Relaxed structures: P42/mnm RuO2(100) on P-3m1 Tm2O2S(0001)

4 cells of RuO2(100) on 5 of Tm2O2S(0001), with [001] along [1-100]; the film is strained by +3.6% and +3.2% in the plane and −5.1% along its normal. The learned potential PET-MAD placed the film on the substrate, for up to three pairs of terminations. DFT then relaxed up to 6 Å on each side of the interface, with the rest of the substrate held and the rest of the film rigid, and the same atoms of each slab alone.

The interface (78 O, 24 Ru, 15 S and 30 Tm atoms), relaxed in r2SCAN+rVV10:
147
Lattice="0 6.418 0 -9.2636 -3.209 0 0 0 46.08" pbc="T T F"
O -5.559 -1.069 7.059
O -7.411 2.14 7.059
O -3.706 2.14 7.059
O -0.001 2.14 7.059
O -1.853 5.349 7.059
Tm -7.412 -2.139 7.68
Tm -5.56 1.07 7.68
Tm -1.854 1.07 7.68
Tm -3.707 4.279 7.68
Tm -0.002 4.279 7.68
S -7.412 0.001 9.58
S -3.707 0.001 9.58
S -0.001 0.001 9.58
S -5.559 3.21 9.58
S -1.854 3.21 9.58
Tm -5.56 -1.07 11.469
Tm -7.413 2.139 11.469
Tm -3.708 2.139 11.469
Tm -0.002 2.139 11.469
Tm -1.855 5.348 11.469
O -7.411 -2.139 12.089
O -5.558 1.07 12.089
O -1.853 1.07 12.089
O -3.705 4.279 12.089
O 0 4.279 12.089
O -5.558 -1.07 13.762
O -7.411 2.139 13.762
O -3.705 2.139 13.762
O 0 2.139 13.762
O -1.853 5.348 13.762
Tm -7.411 -2.139 14.327
Tm -5.558 1.07 14.327
Tm -1.853 1.07 14.327
Tm -3.705 4.279 14.327
Tm 0 4.279 14.327
S -7.411 0 16.163
S -3.705 0 16.163
S 0 0 16.163
S -5.558 3.209 16.163
S -1.853 3.209 16.163
Tm -5.558 -1.07 17.998
Tm -7.411 2.139 17.998
Tm -3.705 2.139 17.998
Tm 0 2.139 17.998
Tm -1.853 5.348 17.998
O -7.411 -2.139 18.563
O -5.558 1.07 18.563
O -1.853 1.07 18.563
O -3.705 4.279 18.563
O 0 4.279 18.563
O -5.585 -1.076 20.222
O -7.4 2.146 20.232
O -3.708 2.161 20.243
O -1.844 5.381 20.213
O -9.258 -1.047 20.262
Tm -7.422 -2.137 20.812
Tm -5.567 1.071 20.78
Tm -1.846 1.089 20.819
Tm -3.703 4.307 20.777
Tm 0 4.316 20.809
S -3.787 0.022 22.488
S -9.191 3.18 22.628
S -1.87 3.442 22.647
S -7.342 0.023 22.746
S -5.587 3.213 22.722
Tm -5.399 -1.036 24.393
O -1.864 1.17 24.417
Tm -3.652 2.206 24.424
Tm -0.071 2.199 24.419
Tm -2.161 5.583 24.578
Tm -7.461 2.298 24.661
O -3.792 4.157 25.308
O -4.056 0.36 25.375
O -8.62 0.796 25.459
O -8.301 -2.459 25.595
O -5.714 2.327 25.967
O -6.026 -0.869 26.373
O -1.151 2.438 26.38
O -1.219 5.617 26.43
Ru -4.994 0.702 27.078
Ru -4.971 3.965 27.055
Ru -0.296 0.803 27.182
Ru -0.318 4.007 27.181
O -4.019 2.338 27.784
O -4.102 -0.865 27.895
O -8.665 -0.803 27.94
O -8.641 2.396 27.95
O -6.355 0.8 28.392
O -1.743 0.786 28.41
O -6.346 3.951 28.376
O -1.749 3.99 28.424
Ru -7.22 -0.826 29.212
Ru -2.637 -0.826 29.198
Ru -7.21 2.389 29.226
Ru -2.639 2.377 29.188
O -8.073 -2.419 30.085
O -8.076 0.774 30.084
O -3.488 0.783 30.055
O -3.491 3.98 30.052
O -5.756 -0.823 30.482
O -5.758 2.385 30.491
O -1.156 2.388 30.471
O -1.15 5.597 30.466
Ru -4.927 0.783 31.347
Ru -0.301 0.786 31.327
Ru -4.926 3.994 31.344
Ru -0.303 3.992 31.328
O -8.72 -0.822 32.197
O -4.088 -0.822 32.197
O -8.72 2.387 32.197
O -4.088 2.387 32.197
O -6.407 0.786 32.576
O -1.775 0.786 32.576
O -6.407 3.995 32.576
O -1.775 3.995 32.576
Ru -7.24 -0.83 33.449
Ru -2.608 -0.83 33.449
Ru -7.24 2.379 33.449
Ru -2.608 2.379 33.449
O -8.077 -2.433 34.314
O -8.077 0.776 34.314
O -3.446 0.776 34.314
O -3.446 3.985 34.314
O -5.762 -0.826 34.714
O -5.762 2.383 34.714
O -1.13 2.383 34.714
O -1.13 5.592 34.714
Ru -4.92 0.778 35.577
Ru -0.288 0.778 35.577
Ru -4.92 3.987 35.577
Ru -0.288 3.987 35.577
O -8.722 -0.827 36.454
O -4.09 -0.827 36.454
O -8.722 2.382 36.454
O -4.09 2.382 36.454
O -6.354 0.776 36.87
O -1.722 0.776 36.87
O -6.354 3.985 36.87
O -1.722 3.985 36.87
Ru -7.322 -0.833 37.713
Ru -2.69 -0.833 37.713
Ru -7.322 2.376 37.713
Ru -2.69 2.376 37.713
O -7.858 -2.437 38.623
O -7.858 0.772 38.623
O -3.226 0.772 38.623
O -3.226 3.981 38.623

The strained slab of P42/mnm RuO2(100) alone (48 O and 24 Ru atoms), relaxed in r2SCAN+rVV10:
72
Lattice="0 6.418 0 -9.2636 -3.209 0 0 0 25.6" pbc="T T F"
O -5.658 -0.617 6.577
O -5.658 2.592 6.577
O -1.025 2.592 6.577
O -1.026 5.801 6.577
Ru -5.124 0.99 7.49
Ru -0.492 0.99 7.491
Ru -5.124 4.199 7.491
Ru -0.492 4.199 7.49
O -8.773 -0.614 8.323
O -4.141 -0.614 8.323
O -8.773 2.594 8.323
O -4.141 2.595 8.323
O -6.525 -2.219 8.752
O -6.525 0.99 8.752
O -1.893 0.99 8.752
O -1.893 4.199 8.752
Ru -7.354 -0.615 9.618
Ru -2.722 -0.615 9.618
Ru -7.354 2.594 9.619
Ru -2.722 2.594 9.618
O -8.204 -2.219 10.485
O -8.204 0.99 10.485
O -3.572 0.99 10.485
O -3.572 4.199 10.485
O -5.888 -0.615 10.877
O -5.888 2.594 10.877
O -1.256 2.594 10.877
O -1.256 5.803 10.877
Ru -5.051 0.992 11.747
Ru -0.42 0.992 11.747
Ru -5.051 4.201 11.747
Ru -0.42 4.201 11.747
O -8.838 -0.614 12.608
O -4.207 -0.614 12.608
O -8.838 2.595 12.608
O -4.207 2.595 12.608
O -6.525 -2.215 12.987
O -6.525 0.994 12.987
O -1.893 0.994 12.987
O -1.893 4.203 12.987
Ru -7.359 -0.622 13.86
Ru -2.727 -0.622 13.86
Ru -7.359 2.587 13.86
Ru -2.727 2.587 13.86
O -8.196 -2.225 14.725
O -8.196 0.984 14.725
O -3.564 0.984 14.725
O -3.564 4.193 14.725
O -5.88 -0.619 15.125
O -5.88 2.59 15.125
O -1.248 2.59 15.125
O -1.248 5.799 15.125
Ru -5.038 0.986 15.987
Ru -0.407 0.986 15.987
Ru -5.038 4.195 15.987
Ru -0.407 4.195 15.987
O -8.84 -0.62 16.865
O -4.208 -0.62 16.865
O -8.84 2.589 16.865
O -4.208 2.589 16.865
O -6.472 -2.226 17.281
O -6.472 0.983 17.281
O -1.841 0.983 17.281
O -1.841 4.192 17.281
Ru -7.441 -0.626 18.124
Ru -2.809 -0.626 18.124
Ru -7.441 2.583 18.124
Ru -2.809 2.583 18.124
O -7.976 -2.229 19.034
O -7.976 0.98 19.034
O -3.344 0.98 19.034
O -3.344 4.189 19.034
